Relaxed surfaces of Ni4B3 (C2/c)

Miller indices refer to the conventional cell with roughly a = 6.4 Å, b = 4.8 Å, c = 7.8 Å, beta = 103.3°. A slab's termination, or an adsorbate's site, needn't be the most stable one. Unless it was free, the lattice is the bulk crystal's, which may come from another functional.

A (11-1) slab (12 B and 16 Ni atoms), relaxed in RPBE:
28
Lattice="4.0461 0 0 0.2669 8.2668 0 0 0 20.1762" pbc="T T F"
Ni 1.969 3.197 7.091
Ni 3.998 1.639 7.286
Ni 2.093 5.8 7.266
B 4.064 6.422 7.517
B 2.027 1.269 7.654
B 3.239 7.993 7.659
Ni 4.05 4.435 8.099
Ni 1.214 7.914 8.218
B 3.046 2.7 8.706
B 2.044 4.315 8.807
B 1.098 5.994 9.016
Ni 1.007 2.391 9.435
Ni 3.129 6.498 9.436
Ni 2.984 0.779 9.569
Ni 0.99 4.737 10.607
Ni 2.967 3.125 10.741
Ni 1.112 7.285 10.741
B 3.144 7.789 11.16
B 1.931 1.202 11.369
B 0.928 2.817 11.47
Ni 3.028 5.869 11.958
Ni 3.971 1.081 12.078
B 1.947 4.247 12.523
B 1.002 5.79 12.517
B 4.224 7.361 12.659
Ni 4.022 3.877 12.89
Ni 2.149 7.983 12.91
Ni 2.005 2.319 13.086

A (11-1) slab with C added as an adsorbate (24 B, 1 C and 32 Ni atoms), relaxed in RPBE with the first 28 atoms held:
57
Lattice="8.0921 0 0 0.2669 8.2668 0 0 0 20.1762" pbc="T T F"
Ni 1.969 3.197 5.841
Ni 6.015 3.197 5.841
Ni 3.998 1.639 6.036
Ni 8.044 1.639 6.036
Ni 2.093 5.8 6.016
Ni 6.139 5.8 6.016
B 4.064 6.422 6.267
B 8.11 6.422 6.267
B 2.027 1.269 6.404
B 6.073 1.269 6.404
B 3.239 7.993 6.409
B 7.285 7.993 6.409
Ni 4.05 4.435 6.849
Ni 8.096 4.435 6.849
Ni 1.214 7.914 6.968
Ni 5.26 7.914 6.968
B 3.046 2.7 7.456
B 7.092 2.7 7.456
B 2.044 4.315 7.557
B 6.09 4.315 7.557
B 1.098 5.994 7.766
B 5.144 5.994 7.766
Ni 1.007 2.391 8.185
Ni 5.053 2.391 8.185
Ni 3.129 6.498 8.186
Ni 7.176 6.498 8.186
Ni 2.984 0.779 8.319
Ni 7.03 0.779 8.319
Ni 0.983 4.71 9.349
Ni 5.031 4.735 9.354
Ni 2.983 3.104 9.525
Ni 7 3.074 9.548
Ni 1.099 7.273 9.489
Ni 5.155 7.28 9.482
B 3.124 7.757 9.891
B 7.198 7.785 9.919
B 1.914 1.187 10.129
B 5.994 1.173 10.14
B 4.999 2.822 10.169
B 0.959 2.793 10.263
Ni 3.023 5.831 10.663
Ni 7.107 5.831 10.682
Ni 3.98 1.008 10.867
Ni 8.006 1.093 10.891
B 1.921 4.214 11.237
B 6.01 4.218 11.207
B 1.019 5.777 11.269
B 5.098 5.806 11.25
B 4.204 7.289 11.384
B 8.264 7.333 11.421
Ni 8.062 3.814 11.672
Ni 4.034 3.937 11.745
Ni 2.142 7.939 11.655
Ni 6.209 7.91 11.669
Ni 2.182 2.298 11.929
Ni 5.821 2.288 11.95
C 3.98 2.206 12.421

A (11-1) slab with C added as an adsorbate (24 B, 1 C and 32 Ni atoms), relaxed in RPBE with the first 28 atoms held:
57
Lattice="8.0921 0 0 0.2669 8.2668 0 0 0 20.1762" pbc="T T F"
Ni 1.969 3.197 5.841
Ni 6.015 3.197 5.841
Ni 3.998 1.639 6.036
Ni 8.044 1.639 6.036
Ni 2.093 5.8 6.016
Ni 6.139 5.8 6.016
B 4.064 6.422 6.267
B 8.11 6.422 6.267
B 2.027 1.269 6.404
B 6.073 1.269 6.404
B 3.239 7.993 6.409
B 7.285 7.993 6.409
Ni 4.05 4.435 6.849
Ni 8.096 4.435 6.849
Ni 1.214 7.914 6.968
Ni 5.26 7.914 6.968
B 3.046 2.7 7.456
B 7.092 2.7 7.456
B 2.044 4.315 7.557
B 6.09 4.315 7.557
B 1.098 5.994 7.766
B 5.144 5.994 7.766
Ni 1.007 2.391 8.185
Ni 5.053 2.391 8.185
Ni 3.129 6.498 8.186
Ni 7.176 6.498 8.186
Ni 2.984 0.779 8.319
Ni 7.03 0.779 8.319
Ni 7.014 3.207 9.434
Ni 1.024 4.792 9.38
Ni 5.06 4.778 9.369
Ni 2.984 3.162 9.461
Ni 5.173 7.291 9.496
Ni 1.095 7.442 9.468
B 3.128 7.761 9.911
B 7.179 7.811 9.938
B 5.925 1.25 10.048
B 1.874 1.135 10.054
B 0.972 2.849 10.175
B 4.981 2.849 10.196
Ni 3.035 5.835 10.695
Ni 3.937 1.1 10.768
Ni 7.967 1.202 10.764
Ni 7.203 5.997 10.984
B 2.026 4.057 11.19
B 6.044 4.307 11.263
B 5.071 5.818 11.267
B 4.193 7.359 11.392
Ni 8.044 3.76 11.625
Ni 4.06 3.857 11.631
Ni 6.099 8.121 11.647
B 1.19 5.378 11.738
Ni 2.168 7.981 11.683
Ni 1.996 2.195 11.806
Ni 6.021 2.344 11.818
B 8.059 7.85 11.869
C 0.753 6.678 12.224

A (11-2) slab (18 B and 24 Ni atoms), relaxed in RPBE:
42
Lattice="4.0461 0 0 -0.7625 10.3176 0 0 0 23.1075" pbc="T T F"
Ni 1.999 4.597 7.204
Ni 0.034 6.05 7.803
Ni -0.036 3.187 7.866
B 2.082 6.437 8.016
B 1.032 7.845 8.015
Ni 3.062 8.25 8.245
B 2.026 2.944 8.34
B 2.984 1.494 8.862
B 3.045 4.651 8.864
Ni 1.09 9.594 9.104
B 3.076 10.226 9.148
Ni 0.947 1.596 9.429
Ni 1.031 4.511 9.709
Ni 0.962 7.227 9.979
Ni 3.005 3.101 10.289
Ni 2.995 5.745 10.632
Ni 3.038 8.7 10.673
B 0.858 0.115 10.85
Ni 2.86 0.703 11.01
B 1.065 8.873 11.345
B 0.956 5.692 11.355
B 1.88 4.071 11.763
B 1.989 7.253 11.753
Ni 0.848 1.924 12.097
B 2.85 2.512 12.258
Ni -0.093 4.245 12.434
Ni -0.05 7.199 12.476
Ni -0.06 9.843 12.819
Ni 1.983 5.717 13.128
Ni 1.914 8.433 13.399
Ni 2.761 1.031 13.679
B -0.131 2.719 13.959
Ni 1.856 3.35 14.004
B 0.724 1.133 14.246
B -0.1 8.294 14.243
B 0.919 10.001 14.768
Ni -0.117 4.694 14.863
B 1.913 5.1 15.092
B 0.863 6.507 15.091
Ni 2.981 9.758 15.242
Ni 2.911 6.895 15.304
Ni 0.946 8.347 15.904

A (11-2) slab with C added as an adsorbate (36 B, 1 C and 48 Ni atoms), relaxed in RPBE with the first 54 atoms held:
85
Lattice="8.0921 0 0 -0.7625 10.3176 0 0 0 23.1075" pbc="T T F"
Ni 1.999 4.597 5.954
Ni 6.045 4.597 5.954
Ni -0.036 3.187 6.616
Ni 4.01 3.187 6.616
Ni 0.034 6.05 6.553
Ni 4.08 6.05 6.553
B 2.082 6.437 6.766
B 6.128 6.437 6.766
B 1.032 7.845 6.765
B 5.079 7.845 6.765
Ni 3.062 8.25 6.995
Ni 7.108 8.25 6.995
B 2.026 2.944 7.09
B 6.072 2.944 7.09
B 2.984 1.494 7.612
B 7.03 1.494 7.612
B 3.045 4.651 7.614
B 7.092 4.651 7.614
Ni 1.09 9.594 7.854
Ni 5.136 9.594 7.854
B 3.076 10.226 7.898
B 7.122 10.226 7.898
Ni 0.947 1.596 8.179
Ni 4.993 1.596 8.179
Ni 1.031 4.511 8.459
Ni 5.077 4.511 8.459
Ni 0.962 7.227 8.729
Ni 5.008 7.227 8.729
Ni 3.005 3.101 9.039
Ni 7.051 3.101 9.039
Ni 2.995 5.745 9.382
Ni 7.041 5.745 9.382
Ni 3.038 8.7 9.423
Ni 7.084 8.7 9.423
B 0.858 0.115 9.6
B 4.904 0.115 9.6
Ni 2.86 0.703 9.76
Ni 6.906 0.703 9.76
B 0.956 5.692 10.105
B 5.002 5.692 10.105
B 1.065 8.873 10.095
B 5.111 8.873 10.095
B 1.88 4.071 10.513
B 5.926 4.071 10.513
B 1.989 7.253 10.503
B 6.035 7.253 10.503
Ni 0.848 1.924 10.847
Ni 4.894 1.924 10.847
B 2.85 2.512 11.008
B 6.896 2.512 11.008
Ni -0.093 4.245 11.184
Ni 3.953 4.245 11.184
Ni -0.05 7.199 11.226
Ni 3.996 7.199 11.226
Ni 3.99 9.817 11.573
Ni -0.091 9.852 11.576
Ni 1.987 5.704 11.889
Ni 6.033 5.727 11.904
Ni 1.877 8.416 12.205
Ni 5.978 8.391 12.204
Ni 2.777 1.002 12.414
Ni 6.799 1.023 12.411
B -0.15 2.716 12.702
B 3.909 2.711 12.709
Ni 1.858 3.323 12.758
Ni 5.887 3.34 12.755
B 0.754 1.175 12.95
B -0.124 8.295 12.926
B 4.773 1.136 12.981
B 3.964 8.281 13.033
B 0.926 9.98 13.48
B 4.919 9.991 13.503
Ni -0.125 4.639 13.623
Ni 3.919 4.698 13.601
B 4.895 6.556 13.694
B 5.922 5.065 13.848
B 1.917 5.048 13.86
Ni 2.958 9.708 14.027
B 0.882 6.394 14.064
Ni 2.887 6.907 14.087
Ni 7.033 9.887 14.066
Ni 6.967 6.781 14.227
Ni 0.72 8.323 14.713
Ni 5.157 8.364 14.714
C 6.961 8.401 15.19

A (11-2) slab with C added as an adsorbate (36 B, 1 C and 48 Ni atoms), relaxed in RPBE with the first 54 atoms held:
85
Lattice="8.0921 0 0 -0.7625 10.3176 0 0 0 23.1075" pbc="T T F"
Ni 1.999 4.597 5.954
Ni 6.045 4.597 5.954
Ni -0.036 3.187 6.616
Ni 4.01 3.187 6.616
Ni 0.034 6.05 6.553
Ni 4.08 6.05 6.553
B 2.082 6.437 6.766
B 6.128 6.437 6.766
B 1.032 7.845 6.765
B 5.079 7.845 6.765
Ni 3.062 8.25 6.995
Ni 7.108 8.25 6.995
B 2.026 2.944 7.09
B 6.072 2.944 7.09
B 2.984 1.494 7.612
B 7.03 1.494 7.612
B 3.045 4.651 7.614
B 7.092 4.651 7.614
Ni 1.09 9.594 7.854
Ni 5.136 9.594 7.854
B 3.076 10.226 7.898
B 7.122 10.226 7.898
Ni 0.947 1.596 8.179
Ni 4.993 1.596 8.179
Ni 1.031 4.511 8.459
Ni 5.077 4.511 8.459
Ni 0.962 7.227 8.729
Ni 5.008 7.227 8.729
Ni 3.005 3.101 9.039
Ni 7.051 3.101 9.039
Ni 2.995 5.745 9.382
Ni 7.041 5.745 9.382
Ni 3.038 8.7 9.423
Ni 7.084 8.7 9.423
B 0.858 0.115 9.6
B 4.904 0.115 9.6
Ni 2.86 0.703 9.76
Ni 6.906 0.703 9.76
B 0.956 5.692 10.105
B 5.002 5.692 10.105
B 1.065 8.873 10.095
B 5.111 8.873 10.095
B 1.88 4.071 10.513
B 5.926 4.071 10.513
B 1.989 7.253 10.503
B 6.035 7.253 10.503
Ni 0.848 1.924 10.847
Ni 4.894 1.924 10.847
B 2.85 2.512 11.008
B 6.896 2.512 11.008
Ni -0.093 4.245 11.184
Ni 3.953 4.245 11.184
Ni -0.05 7.199 11.226
Ni 3.996 7.199 11.226
Ni 3.974 9.834 11.577
Ni -0.091 9.871 11.567
Ni 1.994 5.721 11.87
Ni 6.02 5.718 11.89
Ni 1.898 8.433 12.161
Ni 5.944 8.41 12.188
Ni 2.734 1.021 12.436
Ni 6.782 1.031 12.428
B -0.158 2.721 12.727
B 3.889 2.718 12.708
Ni 1.84 3.348 12.778
Ni 5.87 3.341 12.762
B 0.71 1.145 13.01
B 4.746 1.139 12.996
B 3.938 8.28 13.011
B -0.201 8.396 12.987
B 0.745 6.831 13.14
B 4.934 10.012 13.537
Ni 3.908 4.693 13.603
B 0.876 9.998 13.555
Ni -0.19 4.613 13.669
B 4.906 6.555 13.745
B 5.895 5.076 13.848
B 1.879 5.047 14.007
Ni 2.963 9.754 14.002
Ni 6.985 9.808 14.032
Ni 6.932 6.831 14.106
Ni 2.929 6.892 14.078
C 0.969 6.179 14.562
Ni 0.91 8.245 14.645
Ni 4.992 8.364 14.672
